Relaxed structures from a DFT study of an O vacancy near the interface of amorphous Al2O3 on amorphous In3GaZn2O8

They can include metastable forms and reference structures, such as a clean host or a free molecule. Learned potentials proposed many of the starting structures, and made any amorphous part.

A periodic cell (Al52Ga10In30O157Zn20), relaxed in HSE06:
269
Lattice="11 0 0 0 11 0 0 0 26.1985" pbc="T T T"
O 0.332 10.046 0.204
O 7.525 9.454 0.251
In 8.258 3.515 0.387
O 5.536 7.161 0.629
In 2.576 3.742 0.668
Zn 6.921 0.214 0.82
Zn 3.6 0.329 0.78
O 9.214 5.171 1.062
Ga 5.742 5.279 1.064
In 3.461 7.451 1.099
O 1.303 7.687 1.141
In 9.368 9.072 1.088
O 5.983 3.192 1.154
O 3.866 5.21 1.423
In 0.085 5.991 1.442
Zn 0.061 2.408 1.615
O 9.19 2.257 1.712
O 3.272 9.66 1.755
O 3.306 2.026 1.937
Zn 1.334 9.689 1.943
O 1.044 3.967 2.292
O 5.851 0.122 2.449
O 9.436 7.486 2.43
O 0.873 0.779 2.557
O 8.849 10.498 2.563
In 5.361 2.127 2.795
O 6.495 5.643 2.804
Zn 8.441 5.726 2.764
O 3.888 7.259 3.155
Zn 4.14 5.17 3.42
Ga 10.331 0.071 3.472
Ga 2.342 1.512 3.482
Zn 8.881 2.708 3.543
O 0.545 6.491 3.635
O 0.245 9.423 3.622
In 4.249 9.414 3.6
O 7.167 1.956 3.952
O 9.44 4.486 4.054
Ga 10.175 7.728 4.137
O 4.734 3.5 4.221
O 6.122 8.895 4.211
In 7.246 10.671 4.157
O 3.493 0.309 4.312
In 0.65 4.426 4.34
Zn 2.297 7.077 4.299
O 10.066 1.466 4.584
In 6.409 6.872 4.665
O 2.669 5.248 4.819
O 1.791 2.566 4.896
O 8.518 7.11 5.023
O 2.933 8.65 5.269
Zn 1.181 9.456 5.364
In 6.356 2.872 5.637
O 8.806 10.136 5.573
O 6.855 4.978 5.798
O 10.798 8.111 5.912
O 6.326 0.455 5.972
Zn 4.326 0.499 6.054
In 8.974 4.962 6.093
In 3.186 3.843 6.166
O 0.129 4.851 6.33
In 9.238 1.007 6.447
O 5.219 6.934 6.389
Zn 1.214 1.605 6.551
O 4.58 2.38 6.643
O 8.193 2.907 6.703
O 1.1 10.672 6.806
In 8.802 8.384 6.859
Zn 0.332 6.596 7.097
In 3.875 8.238 7.162
O 10.646 1.986 7.545
Zn 5.952 5.475 7.496
O 4.292 10.28 7.603
O 9.338 6.413 7.656
O 2.211 2.819 7.778
O 1.697 7.817 7.928
O 4.15 4.758 7.973
In 6.458 10.702 7.967
O 7.141 8.71 8.056
Ga 0.848 9.53 8.175
O 8.4 0.51 8.31
In 4.161 2.568 8.73
In 7.924 2.69 8.804
O 10.124 9.22 8.837
O 6.05 1.693 8.937
O 6.977 4.655 9.033
In 0.472 3.109 9.054
O 4.3 8.019 9.246
Zn 8.739 5.599 9.343
O 9.56 3.83 9.676
O 1.74 9.816 9.799
In 3.912 10.092 9.824
In 3.823 5.479 9.858
In 9.467 0.06 10.038
O 3.392 1.109 9.986
Zn 1.815 7.825 9.961
In 6.463 8.099 10.059
O 6.005 10.21 10.142
O 1.937 4.087 10.295
O 10.959 1.44 10.361
O 8.298 7.188 10.373
Ga 9.853 8.098 10.41
O 4.6 3.586 10.635
O 0.197 6.91 10.596
Zn 1.642 0.63 10.68
Zn 6.186 1.141 10.844
O 8.116 1.541 10.777
O 5.5 6.28 10.91
Zn 6.432 4.579 11.052
O 2.773 6.708 11.157
Ga 3.052 3.056 11.592
O 9.747 9.574 11.555
In 9.336 2.844 11.779
In 1.206 5.496 11.895
O 3.634 9.563 12.024
O 2.159 1.607 12.295
O 7.773 4.206 12.347
In 4.394 7.439 12.302
O 10.883 3.975 12.377
O 6.173 8.493 12.431
O 5.411 1.199 12.593
O 2.919 4.428 12.789
Zn 5.381 10.28 12.836
O 10.079 1.488 13.321
Ga 9.702 9.044 13.395
Ga 0.899 1.516 13.603
O 0.487 8.416 13.74
In 2.364 9.402 13.656
O 0.755 5.724 13.994
O 3.358 7.518 14.019
Ga 5.887 2.054 14.12
O 5.635 3.896 14.097
Al 7.502 4.21 14.12
Al 10.917 4.217 14.103
In 7.236 8.434 14.348
Zn 3.835 4.545 14.388
O 1.437 0.033 14.532
O 7.666 2.43 14.48
O 6.287 10.331 14.603
O 0.952 2.959 14.745
O 9.342 4.552 14.784
O 9.601 10.13 14.941
Al 0.676 7.128 14.959
In 9.133 1.154 15.218
O 7.243 5.712 15.222
O 3.025 9.375 15.715
O 5.203 1.551 15.827
O 10.104 7.268 15.801
O 4.04 5.794 15.929
Al 8.924 5.925 15.862
Al 3.628 7.647 15.858
O 5.637 7.695 15.88
Al 6.116 0.029 16.19
O 1.879 6.871 16.195
O 3.012 3.549 16.274
Al 5.782 5.884 16.335
Al 9.754 9.017 16.327
Al 1.82 10.55 16.258
Al 1.213 2.68 16.502
O 8.085 8.581 16.636
O 7.749 0.463 16.744
O 10.375 2.119 16.672
Al 2.367 5.209 16.714
O 2.023 1.17 16.888
Al 4.551 2.855 16.901
O 0.327 9.701 16.953
O 5.756 4.174 17.132
O 0.644 4.331 17.075
O 8.866 5.11 17.416
Al 6.542 8.319 17.412
O 5.47 9.87 17.355
Al 9.753 3.553 17.481
O 8.029 2.881 17.896
O 6.639 6.407 17.905
O 3.831 7.773 17.852
Al 7.248 4.464 18.076
O 2.599 10.297 18.226
Al 7.878 1.209 18.329
Al 4.088 9.426 18.333
O 4.223 2.046 18.419
O 2.534 5.326 18.465
Al 2.551 1.165 18.703
Al 0.848 9.635 18.684
O 1.417 2.589 18.838
Al 2.705 6.985 18.956
Al 1.088 4.394 19.089
O 6.452 0.603 19.18
O 10.186 3.507 19.234
O 1.326 8.016 19.185
O 6.761 8.555 19.204
O 9.319 0.885 19.335
O 10.156 9.108 19.276
O 0.002 5.769 19.45
O 0.769 0.214 19.589
Al 10.881 1.857 19.565
Al 7.183 6.837 19.643
O 7.482 4.785 19.836
Al 10.646 7.459 19.909
Al 5.074 1.576 19.951
Al 9.403 5.071 19.994
O 8.894 6.839 20.02
O 4.506 9.4 20.137
Al 6.357 10.012 20.271
Al 9.474 10.369 20.254
O 3.357 0.93 20.386
O 3.417 6.804 20.554
O 1.809 4.344 20.915
O 5.912 6.427 20.851
O 5.895 2.881 20.956
O 7.956 10.212 21.045
O 0.421 1.916 21.301
Al 6.114 4.682 21.314
Al 4.802 7.804 21.286
O 5.557 0.411 21.394
Al 0.924 0.202 21.486
Al 3.783 10.536 21.471
O 0.129 7.445 21.625
O 2.071 9.859 21.566
O 9.803 4.658 21.658
Al 2.918 5.527 21.653
O 10.38 10.421 21.75
O 6.135 8.826 21.956
Al 1.351 3.121 22.097
O 4.334 4.6 22.221
Al 6.473 1.733 22.292
Al 1.677 8.173 22.392
Al 0.084 5.777 22.538
O 3.596 8.271 22.586
Al 7.529 9.595 22.636
O 8.135 2.306 22.707
O 7.149 4.871 22.833
O 1.858 6.324 22.814
O 2.734 2.427 23.018
Al 8.789 4.108 23.002
O 0.616 4.065 23.344
O 3.962 10.935 23.29
O 0.991 0.42 23.449
Al 10.408 9.991 23.438
Al 4.114 3.415 23.525
O 8.934 8.902 23.464
O 7.021 0.09 23.577
O 5.557 2.4 23.692
O 9.785 5.907 23.774
Al 2.626 0.865 23.887
O 0.704 8.804 23.863
O 4.961 6.437 24.112
Al 6.506 5.761 24.247
Al 4.095 7.904 24.215
Al 8.476 1.456 24.252
Al 5.389 10.804 24.342
Al 9.195 7.39 24.418
O 9.797 0.31 24.567
O 9.319 3.376 24.615
O 7.504 7.116 24.842
O 5.338 9.1 24.813
Al 0.056 3.819 24.971
O 3.984 3.382 25.309
Al 0.508 0.581 25.355
O 2.773 8.042 25.356
O 2.33 0.604 25.56
Al 5.663 2.579 25.602
O 6.572 4.615 25.595
Al 0.969 8.394 25.627
O 7.433 1.785 25.659
O 5.168 0.755 25.83
O 10.205 7.779 25.799
Al 6.493 8.205 25.821
O 0.426 2.298 25.855
O 0.992 4.906 25.998

A periodic cell (Al52Ga10In30O157Zn20, charge +1, net moment 1 μB), relaxed in HSE06:
269
Lattice="11 0 0 0 11 0 0 0 26.1985" pbc="T T T"
O 7.499 9.453 0.249
O 0.295 10.04 0.207
In 8.226 3.503 0.397
O 5.513 7.16 0.62
In 2.553 3.75 0.666
Zn 6.876 0.207 0.805
Zn 3.558 0.335 0.769
O 9.191 5.161 1.052
Ga 5.721 5.282 1.055
In 3.442 7.455 1.093
O 1.284 7.686 1.139
In 9.345 9.072 1.078
O 5.963 3.188 1.155
O 3.846 5.214 1.419
In 0.06 5.992 1.428
Zn 0.046 2.415 1.61
O 9.177 2.244 1.711
O 3.251 9.665 1.748
O 3.292 2.028 1.934
Zn 1.315 9.675 1.939
O 1.03 3.971 2.289
O 9.426 7.482 2.417
O 5.833 0.119 2.453
O 0.866 0.781 2.546
O 8.84 10.485 2.574
In 5.34 2.125 2.796
O 6.477 5.644 2.797
Zn 8.426 5.724 2.752
O 3.887 7.272 3.151
Zn 4.128 5.181 3.408
Ga 10.33 0.074 3.454
Ga 2.332 1.507 3.477
Zn 8.876 2.707 3.538
O 0.538 6.495 3.628
O 0.242 9.427 3.627
In 4.25 9.435 3.58
O 7.156 1.959 3.943
O 9.436 4.488 4.04
Ga 10.171 7.733 4.119
In 7.248 10.674 4.147
O 4.717 3.508 4.227
O 6.116 8.906 4.204
O 3.499 0.323 4.319
In 0.648 4.436 4.337
Zn 2.287 7.092 4.279
O 10.062 1.46 4.577
In 6.393 6.883 4.638
O 2.666 5.265 4.82
O 1.786 2.566 4.891
O 8.504 7.112 5.008
O 2.925 8.662 5.26
Zn 1.161 9.455 5.386
In 6.369 2.881 5.625
O 8.789 10.135 5.597
O 6.852 4.982 5.776
O 10.776 8.113 5.898
O 6.342 0.451 5.977
Zn 4.346 0.495 6.057
In 3.223 3.821 6.108
In 8.972 4.983 6.067
O 0.115 4.854 6.33
In 9.255 1.009 6.44
O 5.283 7 6.416
Zn 1.235 1.594 6.549
O 4.611 2.373 6.644
O 8.216 2.919 6.682
In 8.79 8.372 6.831
O 1.127 10.666 6.839
Zn 0.329 6.604 7.086
In 3.844 8.24 7.138
Zn 6.008 5.514 7.479
O 10.666 1.97 7.56
O 9.327 6.432 7.641
O 4.336 10.276 7.626
O 2.247 2.832 7.748
O 4.209 4.767 7.948
O 1.658 7.823 7.913
In 6.498 10.712 7.961
O 7.213 8.728 8.143
Ga 0.882 9.532 8.225
O 8.424 0.539 8.315
In 4.201 2.64 8.719
In 7.962 2.727 8.768
O 6.087 1.737 8.939
In 0.526 3.131 9.015
O 7.054 4.703 9.025
O 10.194 9.264 8.969
O 4.082 7.97 9.226
Zn 8.803 5.681 9.357
O 9.614 3.88 9.67
In 3.974 5.614 9.791
O 1.816 9.85 9.828
In 3.956 10.128 9.802
In 9.551 0.097 10.011
O 3.461 1.202 10.037
Zn 2.035 7.798 9.951
O 6.035 10.229 10.148
In 6.739 8.196 10.18
O 1.964 4.032 10.308
O 0.011 1.499 10.375
O 8.531 7.236 10.498
O 4.666 3.698 10.632
Ga 10.079 8.167 10.598
Zn 1.685 0.66 10.676
O 0.389 6.936 10.65
Zn 6.23 1.198 10.823
O 8.175 1.556 10.78
O 5.679 6.407 10.83
Zn 6.494 4.62 11.022
O 2.922 6.62 11.252
Ga 3.14 3.009 11.547
In 9.367 2.93 11.662
O 9.955 9.714 11.65
In 1.295 5.403 11.869
O 3.784 9.554 12.002
O 2.264 1.545 12.328
O 7.825 4.248 12.336
In 4.561 7.47 12.277
O 6.372 8.556 12.433
O 10.973 3.753 12.477
O 5.471 1.228 12.575
Zn 5.519 10.319 12.779
O 2.876 4.269 12.859
O 10.224 1.022 13.348
Ga 10.498 10.075 13.424
Ga 1.001 1.599 13.605
O 0.629 8.551 13.729
In 2.575 9.391 13.656
O 0.679 5.779 13.874
O 3.553 7.518 14.015
Ga 5.92 2.041 14.134
O 5.681 3.877 14.073
Al 7.526 4.206 14.111
Al 10.926 4.247 14.151
Zn 3.902 4.581 14.348
O 7.734 2.399 14.421
In 7.153 8.458 14.499
O 1.329 10.937 14.455
O 6.225 10.355 14.642
O 0.872 2.933 14.819
O 9.332 4.555 14.786
Al 0.644 7.179 14.863
O 9.379 9.999 14.891
In 9.098 1.12 15.3
O 7.206 5.657 15.265
O 10.067 7.256 15.707
O 3.033 9.362 15.711
O 5.197 1.575 15.833
O 4.021 5.748 15.931
Al 8.885 5.919 15.867
Al 3.633 7.612 15.869
O 5.593 7.664 15.971
O 1.859 6.847 16.079
Al 6.056 0.036 16.241
Al 1.783 10.489 16.243
O 2.949 3.523 16.324
Al 9.7 8.942 16.296
Al 5.755 5.848 16.382
Al 1.194 2.66 16.595
O 10.333 2.078 16.722
Al 2.317 5.197 16.688
O 8.051 8.524 16.69
O 7.707 0.441 16.773
O 1.994 1.111 16.829
Al 4.499 2.849 16.925
O 0.261 9.668 16.9
O 0.563 4.341 17.039
O 5.713 4.15 17.176
O 8.836 5.115 17.427
O 5.431 9.85 17.386
Al 9.73 3.564 17.478
Al 6.5 8.286 17.476
O 3.765 7.748 17.849
O 8.005 2.875 17.891
O 6.604 6.376 17.95
Al 7.219 4.453 18.101
O 2.54 10.248 18.19
Al 4.037 9.396 18.345
Al 7.838 1.212 18.357
O 4.17 1.992 18.414
O 2.462 5.328 18.438
Al 2.497 1.11 18.687
O 1.371 2.574 18.724
Al 0.784 9.615 18.659
Al 2.649 6.969 18.967
Al 1.038 4.391 19.091
O 6.411 0.593 19.185
O 10.169 3.502 19.232
O 1.267 8.001 19.163
O 6.722 8.53 19.244
O 9.281 0.874 19.342
O 10.106 9.103 19.266
O 0.75 0.212 19.535
Al 10.841 1.839 19.529
O 10.959 5.765 19.457
Al 7.147 6.809 19.685
O 7.46 4.762 19.859
Al 10.599 7.453 19.919
Al 5.02 1.551 19.96
Al 9.368 5.061 20.008
O 8.857 6.83 20.044
O 4.456 9.375 20.136
Al 6.307 9.995 20.294
Al 9.417 10.354 20.257
O 3.295 0.897 20.378
O 3.375 6.783 20.551
O 1.786 4.311 20.886
O 5.868 6.398 20.87
O 5.85 2.854 20.959
O 7.908 10.211 21.056
O 0.413 1.906 21.251
Al 6.067 4.651 21.334
Al 4.763 7.779 21.296
O 5.498 0.388 21.39
Al 0.899 0.192 21.46
O 2.023 9.833 21.544
Al 3.734 10.505 21.475
Al 2.88 5.502 21.648
O 0.089 7.438 21.628
O 9.775 4.642 21.663
O 10.351 10.418 21.727
O 6.096 8.811 21.955
Al 1.318 3.103 22.088
O 4.294 4.58 22.221
Al 6.439 1.7 22.301
Al 1.637 8.16 22.392
Al 0.045 5.766 22.543
O 3.555 8.265 22.582
Al 7.487 9.584 22.648
O 8.1 2.296 22.7
O 7.114 4.856 22.838
O 1.819 6.305 22.801
O 2.7 2.415 23.012
Al 8.75 4.094 23
O 0.585 4.049 23.334
O 3.914 10.917 23.289
O 0.951 0.416 23.423
Al 10.381 9.995 23.423
Al 4.078 3.398 23.527
O 8.906 8.901 23.459
O 6.967 0.086 23.563
O 5.521 2.384 23.692
O 9.75 5.893 23.778
Al 2.582 0.854 23.877
O 0.674 8.803 23.859
O 4.932 6.436 24.094
Al 6.476 5.759 24.245
Al 4.066 7.902 24.212
Al 8.469 1.482 24.258
Al 5.345 10.802 24.339
Al 9.169 7.386 24.414
O 9.767 0.308 24.56
O 9.289 3.354 24.608
O 7.476 7.117 24.833
O 5.309 9.097 24.809
Al 0.027 3.811 24.965
O 3.955 3.376 25.311
O 2.744 8.038 25.349
Al 0.469 0.575 25.357
O 2.287 0.589 25.549
Al 5.635 2.575 25.6
O 6.544 4.613 25.593
Al 0.942 8.391 25.621
O 7.403 1.781 25.655
O 5.135 0.75 25.831
O 0.396 2.293 25.85
O 10.182 7.768 25.796
Al 6.469 8.206 25.815
O 0.965 4.901 25.989
